Relaxed surfaces of LaNiSi (P213)

Miller indices refer to the conventional cell with roughly a = 6.2 Å. A slab's termination, or an adsorbate's site, needn't be the most stable one. Unless it was free, the lattice is the bulk crystal's, which may come from another functional.

A (201) slab (16 La, 16 Ni and 16 Si atoms), relaxed in r2SCAN:
48
Lattice="6.2267 0 0 0 13.9233 0 0 0 26.285" pbc="T T F"
Si 4.134 5.384 8.348
Si 2.112 1.692 8.73
La 2.275 11.85 8.683
Ni 2.581 3.848 8.812
La 3.831 8.466 8.771
Ni 3.704 0.185 8.908
La 5.367 2.47 9.067
Si 5.567 12.874 9.132
La 0.924 5.961 9.213
Si 0.67 9.166 9.356
Ni 5.313 10.741 9.733
Ni 1.071 0.156 9.999
Ni 4.042 5.574 10.562
Ni 2.222 8.821 10.976
Si 3.724 10.48 11.324
La 2.363 3.237 11.475
La 3.81 13.663 11.624
Si 5.606 4.437 11.677
Si 2.565 6.761 11.781
La 5.489 7.922 12
La 0.73 11.431 12.05
Si 0.619 0.728 12.145
Ni 5.252 2.34 12.441
Ni 0.927 5.621 12.816
Ni 4.04 11.087 13.469
Ni 2.139 0.445 13.844
Si 3.732 2.057 14.14
La 3.843 5.277 14.235
La 2.375 8.786 14.285
Si 5.678 9.946 14.504
Si 2.492 12.271 14.608
La 0.697 3.045 14.661
La 5.476 13.471 14.81
Si 0.611 6.228 14.961
Ni 5.335 7.887 15.309
Ni 0.929 11.134 15.723
Ni 4.184 2.629 16.286
Ni 2.2 5.967 16.552
Si 3.783 7.542 16.929
La 4.037 10.747 17.072
La 2.254 0.315 17.218
Si 2.454 3.834 17.152
Ni 0.591 2.599 17.377
La 0.717 8.242 17.514
Ni 5.694 12.86 17.473
Si 5.225 1.093 17.555
La 5.388 4.857 17.602
Si 1.021 11.323 17.937

A (110) slab (12 La, 12 Ni and 12 Si atoms), relaxed in r2SCAN:
36
Lattice="6.2267 0 0 0 8.8058 0 0 0 28.715" pbc="T T F"
La 3.513 6.532 8.172
Si 0.661 7.593 8.8
La 2.466 1.462 8.865
Ni 4.155 3.706 9.138
Ni 5.223 0.013 9.582
Si 5.686 2.185 9.702
Si 2.456 4.423 10.307
Ni 2.098 6.679 10.351
La 5.589 5.375 10.844
Si 3.706 8.109 11.045
Ni 1.043 2.905 11.13
La 0.727 0.024 12.049
La 3.848 2.229 12.304
La 2.423 5.617 13.243
Si 0.607 3.006 13.31
Ni 4.092 8.074 13.26
Ni 5.242 4.424 13.987
Si 5.647 6.621 13.987
Ni 2.129 2.181 14.728
Si 2.533 8.789 14.728
Si 3.72 3.598 15.405
La 5.536 0.987 15.472
Ni 0.979 7.336 15.455
La 0.735 4.375 16.411
La 3.841 6.581 16.666
Ni 4.156 3.7 17.585
Si 0.593 7.301 17.67
La 2.476 1.229 17.871
Si 5.569 2.182 18.408
Ni 5.211 8.731 18.364
Si 2.573 4.42 19.013
Ni 2.11 6.591 19.133
Ni 1.042 2.898 19.577
La 5.579 5.142 19.85
Si 3.774 7.817 19.915
La 0.4 0.072 20.543

A (100) slab (8 La, 8 Ni and 8 Si atoms), relaxed in r2SCAN:
24
Lattice="6.2267 0 0 0 6.2267 0 0 0 26.9895" pbc="T T F"
La 3.736 2.777 8.119
Ni 5.189 5.044 8.075
Si 0.535 3.521 8.397
La 0.592 0.576 9.365
Si 3.619 5.752 9.429
Ni 2.123 4.111 9.917
Ni 4.1 1.068 10.938
La 5.488 3.774 11.278
Si 2.495 2.506 11.411
Si 5.653 0.585 12.459
La 2.39 5.535 12.611
Ni 0.992 2.103 13.003
Ni 5.235 5.217 13.987
La 3.836 2.421 14.378
Si 0.573 3.699 14.53
Si 3.732 5.62 15.578
La 0.738 0.661 15.711
Ni 2.127 4.181 16.052
Ni 4.104 0.997 17.072
Si 2.607 2.639 17.56
La 5.634 3.689 17.625
Si 5.692 0.408 18.593
Ni 1.038 1.93 18.915
La 2.491 5.89 18.871

A (210) slab (16 La, 16 Ni and 16 Si atoms), relaxed in r2SCAN:
48
Lattice="6.2267 0 0 0 13.9233 0 0 0 26.2762" pbc="T T F"
Si 0.725 10.579 8.131
Si 2.497 7.129 8.322
La 0.646 2.521 8.651
Ni 1.015 5.535 8.705
La 2.6 12.917 8.669
La 5.512 7.931 8.97
Ni 2.244 9.258 8.965
Ni 5.287 11.583 9.143
La 3.746 4.469 9.404
Ni 4.228 1.414 9.472
Si 5.707 13.684 9.717
Si 3.738 10.376 10.175
Si 0.425 4.842 10.664
Si 2.537 1.618 10.899
Ni 1.043 0.015 11.292
La 2.36 7.422 11.401
La 0.722 10.82 11.361
Ni 2.061 3.675 11.679
Ni 5.095 6.015 11.738
La 5.452 2.295 12.104
Ni 4.061 9.75 12.302
La 3.794 12.834 12.252
Si 5.587 8.098 12.391
Si 3.639 4.761 12.881
Si 0.525 13.34 13.396
Si 2.474 10.002 13.885
La 0.681 5.267 14.024
Ni 0.947 8.351 13.974
La 2.338 1.882 14.172
Ni 1.981 12.085 14.538
Ni 5.174 0.502 14.597
La 3.836 7.281 14.915
La 5.473 10.678 14.875
Ni 4.156 4.162 14.985
Si 5.651 2.559 15.378
Si 3.538 13.259 15.612
Si 0.625 7.724 16.102
Si 2.594 4.416 16.559
Ni 1.115 2.763 16.805
La 0.633 13.631 16.872
Ni 2.173 6.517 17.134
Ni 5.357 8.842 17.311
La 2.399 10.169 17.307
La 3.759 1.656 17.625
La 5.714 5.183 17.607
Ni 4.129 12.566 17.571
Si 5.61 10.971 17.954
Si 3.839 7.521 18.145
